Relaxed surfaces of Cu3SbS4 (I-42m)

Miller indices refer to the conventional cell with roughly a = 5.3 Å, c = 10.6 Å. A slab's termination, or an adsorbate's site, needn't be the most stable one. Unless it was free, the lattice is the bulk crystal's, which may come from another functional.

A (102) slab (18 Cu, 24 S and 6 Sb atoms), relaxed in r2SCAN+rVV10:
48
Lattice="5.3478 0 0 0 15.1253 0 0 0 23.9317" pbc="T T F"
Sb 0.263 3.777 6.998
S 3.994 1.967 7.199
S 3.994 5.594 7.195
S 4.068 9.4 7.247
S 4.164 13.306 7.188
Cu 5.034 0.089 7.691
Cu 4.995 7.445 7.815
Cu 4.941 11.389 7.754
S 1.494 0.027 8.989
Cu 2.823 13.274 8.953
Cu 2.737 1.984 9.084
Cu 2.758 5.528 9.075
S 1.324 11.529 9.111
S 1.355 3.767 9.241
S 1.366 7.355 9.176
Sb 2.661 9.439 9.173
S 4.085 5.664 10.941
S 3.947 1.972 11.031
Cu 5.323 3.771 11.02
Cu 0.038 7.558 11.023
Cu 0.055 11.372 11.004
S 3.937 13.144 10.99
Sb 0.036 15.118 10.986
S 4.133 9.465 11.143
S 1.459 11.331 12.789
Cu 2.649 1.899 12.912
S 1.273 3.699 12.9
Sb 2.71 5.677 12.946
S 1.263 7.652 12.942
Cu 2.729 9.424 12.928
Cu 2.712 13.238 12.909
S 1.411 0.006 12.99
S 4.029 1.904 14.691
Cu 0.063 3.687 14.848
S 3.998 9.266 14.821
Sb 5.335 11.357 14.759
S 4.04 13.441 14.756
Cu 0.085 0.142 14.856
S 4.168 5.643 14.942
Cu 0.149 7.522 14.979
Cu 2.321 13.351 16.117
Cu 2.36 5.581 16.241
Cu 2.267 9.407 16.178
S 1.321 0.076 16.736
S 1.32 3.704 16.732
S 1.49 7.49 16.744
S 1.394 11.396 16.684
Sb 2.937 1.893 16.934

A (112) slab (12 Cu, 16 S and 4 Sb atoms), relaxed in r2SCAN+rVV10 with the first 16 atoms held:
32
Lattice="6.5494 0 0 0 7.563 0 0 0 24.357" pbc="T T F"
S 1.031 1.797 10.227
S 4.48 3.781 10.236
S 1.031 5.766 10.227
S 4.372 0 10.389
Cu 2.183 0 11.042
Cu 5.457 1.891 11.042
Sb 2.183 3.781 11.042
Cu 5.457 5.672 11.042
S 2.297 0 13.324
S 5.397 1.984 13.315
S 5.397 5.579 13.315
S 2.189 3.781 13.477
Sb 6.549 0 14.13
Cu 3.274 1.891 14.13
Cu 6.549 3.781 14.13
Cu 3.274 5.672 14.13
S 0.085 0 7.196
S 3.224 1.967 7.191
S 3.224 5.596 7.191
S 0.009 3.781 7.309
Sb 4.355 0 7.935
Cu 1.046 1.938 7.906
Cu 4.447 3.781 7.9
Cu 1.046 5.625 7.906
S 3.277 1.89 16.437
S 6.525 3.781 16.438
S 3.277 5.673 16.437
S 0.04 0 16.669
Cu 4.388 0 16.668
Cu 1.103 1.924 16.67
Cu 1.103 5.639 16.67
Sb 4.356 3.781 17.596

A (110) slab (9 Cu, 12 S and 3 Sb atoms), relaxed in r2SCAN+rVV10 with the first 8 atoms held:
24
Lattice="6.5494 0 0 -2.1826 6.175 0 0 0 23.8275" pbc="T T F"
S 3.335 2.273 10.921
Cu 3.275 0 11.015
Cu -1.091 3.087 11.015
S -1.031 5.36 11.109
Cu 0 0 12.906
S -0.114 2.282 12.906
Sb 2.183 3.087 12.906
S 2.177 5.522 12.906
S -1.043 5.369 7.143
S 3.359 2.256 7.157
Cu 3.012 0.211 7.739
Cu 5.171 3.265 7.739
Cu 2.307 3 8.952
Sb -2.169 6.165 9.099
S 0.082 2.443 9.164
S 2.091 5.283 9.164
S -1.056 5.379 14.696
S 3.383 2.239 14.883
Cu -1.057 3.088 14.862
Cu 1.103 6.143 14.862
Cu 1.89 3.295 16.189
S -0.033 2.314 16.714
S 2.174 5.435 16.714
Sb -2.008 6.051 16.899

A (111) slab (18 Cu, 24 S and 6 Sb atoms), relaxed in r2SCAN+rVV10 with the first 19 atoms held:
48
Lattice="7.563 0 0 -3.7815 11.3436 0 0 0 24.5936" pbc="T T F"
Cu 0 6.302 10.323
Sb 3.781 6.302 10.323
S 3.781 1.992 10.705
S 0 1.929 10.882
Cu 1.891 3.151 11.215
Cu 5.672 3.151 11.215
S -1.984 10.013 11.636
S 1.984 10.013 11.636
Cu 0 0 12.106
Sb 3.781 0 12.106
S 0 7.033 12.488
S 3.781 6.971 12.665
Cu -1.891 8.193 12.997
Cu 1.891 8.193 12.997
S 1.984 3.711 13.418
S 5.579 3.711 13.418
Sb 0 5.041 13.888
Cu 3.781 5.041 13.888
S 0 0.731 14.27
S 0 3.089 7.183
S 3.781 3.152 7.223
Cu 1.904 3.831 8.002
Cu 5.659 3.831 8.002
S -1.788 11.227 8.135
S 1.788 11.227 8.135
Cu 3.781 1.308 8.444
Sb 0 1.113 8.56
S 3.781 8.257 8.972
S 0 8.163 9.13
Cu -1.828 9.344 9.425
Cu 1.828 9.344 9.425
S 1.77 4.969 9.871
S 5.793 4.969 9.871
S 3.781 0.769 14.452
Cu 1.872 1.93 14.868
Cu 5.691 1.93 14.868
Cu 0 9.996 15.091
S -1.894 8.851 15.209
S 1.894 8.851 15.209
Cu -1.917 6.796 16.001
Cu 1.917 6.796 16.001
Sb 3.781 10.309 15.977
S 3.781 5.641 16.095
S 0 5.712 16.298
Cu 0 3.544 16.896
S 1.9 2.404 17.071
S 5.663 2.404 17.071
Sb 3.781 3.785 17.782
